Relaxed structures: R-3m SrCN2(01-12) on P63mc CdBr2(0001) [4H polytype]

6 cells of SrCN2(01-12) on 10 of CdBr2(0001), with [20-2-1] along [1-100]; the film is strained by +3.5% and +1.5% in the plane and −2.1% along its normal. The learned potential PET-MAD placed the film on the substrate, for up to three pairs of terminations. DFT then relaxed up to 6 Å on each side of the interface, with the rest of the substrate held and the rest of the film rigid, and the same atoms of each slab alone.

The interface (80 Br, 36 C, 40 Cd, 72 N and 36 Sr atoms), relaxed in r2SCAN+rVV10:
264
Lattice="0 6.9108 0 -19.9498 0 0 0 0 53.76" pbc="T T F"
Br -15.96 2.3 6.67
Br -11.97 2.3 6.67
Br -7.98 2.3 6.67
Br -3.99 2.3 6.67
Br 0 2.3 6.67
Br -17.955 5.755 6.67
Br -13.965 5.755 6.67
Br -9.975 5.755 6.67
Br -5.985 5.755 6.67
Br -1.995 5.755 6.67
Cd -17.954 1.148 8.231
Cd -13.964 1.148 8.231
Cd -9.974 1.148 8.231
Cd -5.984 1.148 8.231
Cd -1.994 1.148 8.231
Cd -15.959 4.603 8.231
Cd -11.969 4.603 8.231
Cd -7.979 4.603 8.231
Cd -3.989 4.603 8.231
Cd 0.001 4.603 8.231
Br -17.955 3.451 9.792
Br -13.965 3.451 9.792
Br -9.975 3.451 9.792
Br -5.985 3.451 9.792
Br -1.995 3.451 9.792
Br -15.96 6.907 9.792
Br -11.97 6.907 9.792
Br -7.98 6.907 9.792
Br -3.99 6.907 9.792
Br 0 6.907 9.792
Br -17.955 1.152 12.934
Br -13.965 1.152 12.934
Br -9.975 1.152 12.934
Br -5.985 1.152 12.934
Br -1.995 1.152 12.934
Br -15.96 4.607 12.934
Br -11.97 4.607 12.934
Br -7.98 4.607 12.934
Br -3.99 4.607 12.934
Br 0 4.607 12.934
Cd -15.96 2.304 14.505
Cd -11.97 2.304 14.505
Cd -7.98 2.304 14.505
Cd -3.99 2.304 14.505
Cd 0 2.304 14.505
Cd -17.955 5.759 14.505
Cd -13.965 5.759 14.505
Cd -9.975 5.759 14.505
Cd -5.985 5.759 14.505
Cd -1.995 5.759 14.505
Br -15.96 0 16.075
Br -11.97 0 16.075
Br -7.98 0 16.075
Br -3.99 0 16.075
Br 0 0 16.075
Br -17.955 3.455 16.075
Br -13.965 3.455 16.075
Br -9.975 3.455 16.075
Br -5.985 3.455 16.075
Br -1.995 3.455 16.075
Br -15.96 2.304 19.24
Br -11.97 2.304 19.24
Br -7.98 2.304 19.24
Br -3.99 2.304 19.24
Br 0 2.304 19.24
Br -17.955 5.759 19.24
Br -13.965 5.759 19.24
Br -9.975 5.759 19.24
Br -5.985 5.759 19.24
Br -1.995 5.759 19.24
Cd -17.955 1.152 20.811
Cd -13.965 1.152 20.811
Cd -9.975 1.152 20.811
Cd -5.985 1.152 20.811
Cd -1.995 1.152 20.811
Cd -15.96 4.607 20.811
Cd -11.97 4.607 20.811
Cd -7.98 4.607 20.811
Cd -3.99 4.607 20.811
Cd 0 4.607 20.811
Br -15.96 0 22.381
Br -11.97 0 22.381
Br -7.98 0 22.381
Br -3.99 0 22.381
Br 0 0 22.381
Br -17.955 3.455 22.381
Br -13.965 3.455 22.381
Br -9.975 3.455 22.381
Br -5.985 3.455 22.381
Br -1.995 3.455 22.381
Br -3.998 4.606 25.442
Br -6.005 1.14 25.477
Br -1.96 1.164 25.452
Br -19.9 4.627 25.515
Br -7.972 4.563 25.51
Br -13.944 1.131 25.616
Br -9.973 1.108 25.567
Br -17.942 1.168 25.582
Br -15.94 4.598 25.604
Br -11.987 4.591 25.617
Cd -3.978 2.292 26.982
Cd -5.959 5.737 27.044
Cd -2.011 5.77 27.003
Cd -7.955 2.268 27.099
Cd -0.025 2.338 27.087
Cd -9.93 5.696 27.115
Cd -17.941 5.772 27.131
Cd -15.963 2.293 27.168
Cd -11.919 2.278 27.16
Cd -13.983 5.769 27.198
Br -3.982 0.022 28.576
Br -0.059 0.023 28.631
Br -5.943 3.425 28.628
Br -2.034 3.494 28.58
Br -15.976 0.017 28.746
Br -13.941 3.425 28.707
Br -9.9 3.4 28.7
Br -17.989 3.49 28.715
Br -7.92 6.834 28.651
Br -11.914 6.867 28.726
N -18.396 0.613 31.701
N -11.763 2.942 31.722
N -15.088 5.227 31.728
N -5.111 5.245 31.662
Sr -11.017 0.495 31.941
Sr -1.016 0.464 31.924
N -8.463 0.654 31.873
C -17.658 1.576 31.863
C -7.717 1.622 31.93
Sr -14.321 2.787 31.95
Sr -4.358 2.788 31.902
N -1.784 2.905 31.863
C -11.032 3.913 31.865
C -1.046 3.88 31.92
Sr -17.649 5.067 31.889
Sr -7.678 5.109 31.9
C -14.36 6.201 31.876
C -4.376 6.206 31.856
N -6.963 2.597 32.045
N -10.29 4.889 32.045
N -0.303 4.865 32.03
N -13.63 0.271 32.068
N -3.636 0.263 32.078
N -16.916 2.547 32.066
N -11.149 0.306 34.504
N -1.143 0.277 34.488
N -14.459 2.597 34.514
N -4.497 2.617 34.466
N -17.788 4.898 34.458
N -7.8 4.907 34.466
Sr -13.764 0.069 34.746
Sr -3.77 0.093 34.742
Sr -17.08 2.374 34.739
Sr -7.113 2.376 34.733
Sr -10.421 4.695 34.737
Sr -0.46 4.663 34.733
C -10.434 1.248 34.847
C -0.436 1.221 34.839
C -3.783 3.554 34.825
C -17.079 5.837 34.822
C -7.088 5.845 34.825
C -13.742 3.539 34.85
N -19.678 2.171 35.175
N -9.717 2.193 35.175
N -13.024 4.487 35.17
N -3.067 4.494 35.17
N -16.369 6.779 35.171
N -6.375 6.788 35.168
N -13.647 0.172 37.345
N -3.673 0.172 37.345
N -16.972 2.475 37.345
N -6.998 2.475 37.345
N -10.323 4.779 37.345
N -0.348 4.779 37.345
C -13.004 1.125 37.794
C -3.029 1.125 37.794
Sr -19.654 2.277 37.794
Sr -9.68 2.277 37.794
C -16.329 3.428 37.794
C -6.354 3.428 37.794
Sr -13.005 4.58 37.794
Sr -3.03 4.58 37.794
C -19.654 5.732 37.794
C -9.679 5.732 37.794
Sr -16.329 6.884 37.794
Sr -6.355 6.884 37.794
N -12.361 2.078 38.244
N -2.386 2.078 38.244
N -15.686 4.381 38.244
N -5.711 4.381 38.244
N -19.011 6.685 38.244
N -9.036 6.685 38.244
N -16.158 0.148 40.397
N -6.183 0.148 40.397
N -19.483 2.452 40.397
N -9.508 2.452 40.397
N -12.833 4.755 40.397
N -2.858 4.755 40.397
C -15.515 1.101 40.846
C -5.54 1.101 40.846
Sr -12.19 2.253 40.847
Sr -2.215 2.253 40.847
C -18.84 3.405 40.846
C -8.865 3.405 40.846
Sr -15.515 4.557 40.847
Sr -5.54 4.557 40.847
C -12.19 5.708 40.846
C -2.215 5.708 40.846
Sr -18.84 6.861 40.847
Sr -8.865 6.861 40.847
N -14.872 2.054 41.296
N -4.897 2.054 41.296
N -18.197 4.358 41.296
N -8.222 4.358 41.296
N -11.547 6.662 41.296
N -1.572 6.662 41.296
N -18.826 0.026 43.493
N -8.851 0.026 43.493
N -12.176 2.33 43.493
N -2.201 2.33 43.493
N -15.501 4.634 43.493
N -5.526 4.634 43.493
C -18.117 0.961 43.857
C -8.142 0.961 43.857
Sr -14.784 2.121 43.927
Sr -4.809 2.121 43.927
C -11.467 3.265 43.857
C -1.492 3.265 43.857
Sr -18.109 4.424 43.927
Sr -8.134 4.424 43.927
C -14.792 5.569 43.857
C -4.817 5.569 43.857
Sr -11.459 6.728 43.927
Sr -1.484 6.728 43.927
N -17.404 1.896 44.218
N -7.429 1.896 44.218
N -10.754 4.199 44.218
N -0.78 4.199 44.218
N -14.079 6.503 44.218
N -4.104 6.503 44.218
N -14.856 2.017 46.607
N -4.881 2.017 46.607
N -18.181 4.321 46.607
N -8.206 4.321 46.607
N -11.531 6.624 46.607
N -1.556 6.624 46.607
C -10.794 0.682 46.843
C -0.819 0.682 46.843
Sr -17.474 1.79 46.783
Sr -7.5 1.79 46.783
C -14.119 2.986 46.843
C -4.144 2.986 46.843
Sr -10.825 4.094 46.783
Sr -0.85 4.094 46.783
C -17.444 5.29 46.843
C -7.469 5.29 46.843
Sr -14.149 6.397 46.783
Sr -4.175 6.397 46.783
N -10.063 1.643 47.029
N -0.088 1.643 47.029
N -13.388 3.947 47.029
N -3.413 3.947 47.029
N -16.713 6.251 47.029
N -6.738 6.251 47.029

The strained slab of R-3m SrCN2(01-12) alone (36 C, 72 N and 36 Sr atoms), relaxed in r2SCAN+rVV10:
144
Lattice="0 6.9108 0 -19.9498 0 0 0 0 28.8" pbc="T T F"
N -5.134 5.201 6.742
N -18.437 0.597 6.769
N -8.459 0.595 6.762
N -11.784 2.9 6.766
N -1.811 2.898 6.773
N -15.11 5.205 6.768
C -17.704 1.561 6.947
C -7.728 1.56 6.944
C -11.052 3.865 6.945
C -14.377 6.169 6.948
C -4.404 6.164 6.937
Sr -11.02 0.455 6.992
Sr -1.048 0.452 6.993
Sr -14.345 2.759 6.994
Sr -4.373 2.755 6.989
C -1.078 3.862 6.951
Sr -17.671 5.062 6.994
Sr -7.696 5.061 6.988
N -13.638 0.23 7.163
N -3.668 0.226 7.166
N -16.964 2.533 7.164
N -6.991 2.533 7.163
N -10.313 4.837 7.162
N -0.339 4.835 7.164
N -7.781 4.938 9.55
N -11.107 0.329 9.555
N -1.132 0.328 9.555
N -14.432 2.633 9.556
N -4.459 2.636 9.552
N -17.758 4.936 9.556
Sr -13.729 0.103 9.844
Sr -3.754 0.106 9.845
Sr -17.054 2.406 9.845
Sr -7.08 2.408 9.843
Sr -10.404 4.71 9.843
Sr -0.431 4.709 9.844
C -10.396 1.266 9.919
C -0.421 1.266 9.92
C -13.721 3.57 9.92
C -3.748 3.573 9.918
C -17.047 5.873 9.921
C -7.07 5.874 9.917
N -19.66 2.205 10.275
N -9.685 2.206 10.274
N -13.009 4.509 10.274
N -3.036 4.512 10.275
N -16.334 6.813 10.275
N -6.359 6.814 10.273
N -13.627 0.185 12.46
N -3.652 0.185 12.46
N -16.952 2.488 12.46
N -6.977 2.488 12.46
N -10.302 4.792 12.46
N -0.327 4.792 12.46
C -12.983 1.137 12.909
C -3.008 1.137 12.909
Sr -19.634 2.29 12.91
Sr -9.659 2.29 12.91
C -16.308 3.441 12.909
C -6.333 3.441 12.909
Sr -12.984 4.593 12.91
Sr -3.009 4.593 12.91
C -19.633 5.745 12.909
C -9.658 5.745 12.909
Sr -16.309 6.897 12.91
Sr -6.334 6.897 12.91
N -12.34 2.091 13.359
N -2.365 2.091 13.359
N -15.665 4.394 13.359
N -5.69 4.394 13.359
N -18.99 6.698 13.359
N -9.015 6.698 13.359
N -16.137 0.161 15.512
N -6.162 0.161 15.512
N -19.462 2.465 15.512
N -9.487 2.465 15.512
N -12.812 4.768 15.512
N -2.837 4.768 15.512
C -15.494 1.114 15.961
C -5.519 1.114 15.961
Sr -12.169 2.266 15.962
Sr -2.195 2.266 15.962
C -18.819 3.418 15.961
C -8.844 3.418 15.961
Sr -15.494 4.57 15.962
Sr -5.519 4.57 15.962
C -12.169 5.721 15.961
C -2.194 5.721 15.961
Sr -18.819 6.873 15.962
Sr -8.845 6.873 15.962
N -14.851 2.067 16.411
N -4.876 2.067 16.411
N -18.176 4.371 16.411
N -8.201 4.371 16.411
N -11.526 6.674 16.411
N -1.551 6.674 16.411
N -18.805 0.039 18.609
N -8.831 0.039 18.609
N -12.156 2.343 18.609
N -2.181 2.343 18.609
N -15.481 4.646 18.609
N -5.506 4.646 18.609
C -18.096 0.974 18.972
C -8.121 0.974 18.972
Sr -14.763 2.134 19.042
Sr -4.788 2.134 19.042
C -11.446 3.278 18.972
C -1.471 3.278 18.972
Sr -18.088 4.437 19.042
Sr -8.113 4.437 19.042
C -14.771 5.581 18.972
C -4.796 5.581 18.972
Sr -11.438 6.741 19.042
Sr -1.463 6.741 19.042
N -17.384 1.909 19.333
N -7.409 1.909 19.333
N -10.734 4.212 19.333
N -0.759 4.212 19.333
N -14.059 6.516 19.333
N -4.084 6.516 19.333
N -14.835 2.03 21.722
N -4.86 2.03 21.722
N -18.16 4.334 21.722
N -8.185 4.334 21.722
N -11.51 6.637 21.722
N -1.535 6.637 21.722
Sr -17.454 1.803 21.898
Sr -7.479 1.803 21.898
Sr -10.804 4.106 21.898
Sr -0.829 4.106 21.898
Sr -14.129 6.41 21.898
Sr -4.154 6.41 21.898
C -10.773 0.695 21.958
C -0.798 0.695 21.958
C -14.098 2.999 21.958
C -4.123 2.999 21.958
C -17.423 5.303 21.958
C -7.448 5.303 21.958
N -10.042 1.656 22.144
N -0.067 1.656 22.144
N -13.367 3.96 22.144
N -3.392 3.96 22.144
N -16.692 6.264 22.144
N -6.717 6.264 22.144
